Relaxed crystal structures

WF5 (C2/c), relaxed in r2SCAN+U+rVV10:
{"group": "C2/c", "cell": {"a": 9.583, "b": 4.77, "c": 7.531, "beta": 113.71}, "sites": [["W", "4a", 0, 0, 0], ["F", "4e", 0, 0.1538, 0.25], ["F", "8f", 0.0955, 0.3183, 0.9558], ["F", "8f", 0.1934, 0.1394, 0.6391]]}

WF4 (Fmmm), relaxed in r2SCAN+U+rVV10:
{"group": "Fmmm", "cell": {"a": 5.591, "b": 5.833, "c": 7.682}, "sites": [["W", "4a", 0, 0, 0], ["F", "8e", 0.25, 0.25, 0], ["F", "8i", 0, 0, 0.2475]]}

WF3 (R-3c), relaxed in r2SCAN+U+rVV10:
{"group": "R-3c", "cell": {"a": 4.997, "c": 15.141}, "sites": [["W", "6b", 0, 0, 0], ["F", "18e", 0.6573, 0, 0.25]]}

WF3 (Pm-3m), relaxed in r2SCAN+U+rVV10:
{"group": "Pm-3m", "cell": {"a": 4.121}, "sites": [["W", "1a", 0, 0, 0], ["F", "3d", 0.5, 0, 0]]}

AgWF8 (P63mc), relaxed in r2SCAN+U+rVV10:
{"group": "P6_3mc", "cell": {"a": 6.257, "c": 8.099}, "sites": [["Ag", "2a", 0, 0, 0], ["F", "2a", 0, 0, 0.2499], ["W", "2b", "1/3", "2/3", 0.1617], ["F", "2b", "1/3", "2/3", 0.3922], ["F", "6c", 0.2033, 0.7967, -0.0059], ["F", "6c", 0.4997, 0.5003, 0.2089]]}

PdWF8 (Cmcm), relaxed in r2SCAN+U+rVV10:
{"group": "Cmcm", "cell": {"a": 5.853, "b": 13.801, "c": 7.426}, "sites": [["Pd", "4a", 0, 0, 0], ["F", "4c", 0, -0.0644, 0.25], ["W", "4c", 0.5, 0.1382, 0.25], ["F", "4c", 0.5, 0.0018, 0.25], ["F", "16h", 0.2551, 0.1101, 0.0855], ["F", "8f", 0.5, 0.2419, 0.0932]]}

CsW2F7 (P4/mmm), relaxed in r2SCAN+U+rVV10:
{"group": "P4/mmm", "cell": {"a": 4.125, "c": 10.838}, "sites": [["Cs", "1d", 0.5, 0.5, 0.5], ["W", "2g", 0, 0, 0.192], ["F", "1a", 0, 0, 0], ["F", "2g", 0, 0, 0.3785], ["F", "4i", 0, 0.5, 0.1972]]}

WF3 (Im-3), relaxed in r2SCAN+U+rVV10:
{"group": "Im-3", "cell": {"a": 7.83}, "sites": [["W", "8c", 0.25, 0.25, 0.25], ["F", "24g", 0, 0.3047, 0.1845]]}

WF3 (Pm-3m), relaxed in HSE06+D3:
{"group": "Pm-3m", "cell": {"a": 4.08}, "sites": [["W", "1a", 0, 0, 0], ["F", "3d", 0.5, 0, 0]]}

WF3 (Fd-3m), relaxed in r2SCAN+U+rVV10:
{"group": "Fd-3m", "origin": 2, "cell": {"a": 11.063}, "sites": [["W", "16c", 0, 0, 0], ["F", "48f", 0.3113, 0.125, 0.125]]}

WF3 (Pnma), relaxed in r2SCAN+U+rVV10:
{"group": "Pnma", "cell": {"a": 5.858, "b": 7.701, "c": 5}, "sites": [["W", "4b", 0, 0, 0.5], ["F", "4c", 0.4499, 0.25, 0.1428], ["F", "8d", 0.3127, 0.0652, 0.6636]]}

WF3 (C2/m), relaxed in r2SCAN+U+rVV10:
{"group": "C2/m", "cell": {"a": 5.915, "b": 8.456, "c": 4.72, "beta": 113.94}, "sites": [["W", "4g", 0, 0.1596, 0], ["F", "4i", 0.2751, 0, 0.257], ["F", "8j", 0.2718, 0.3233, 0.2388]]}

WF3 (C2/m), relaxed in HSE06+D3:
{"group": "C2/m", "cell": {"a": 5.715, "b": 8.221, "c": 4.866, "beta": 112.08}, "sites": [["W", "4g", 0, 0.1459, 0], ["F", "4i", 0.2912, 0, 0.2491], ["F", "8j", 0.2655, 0.3177, 0.2284]]}
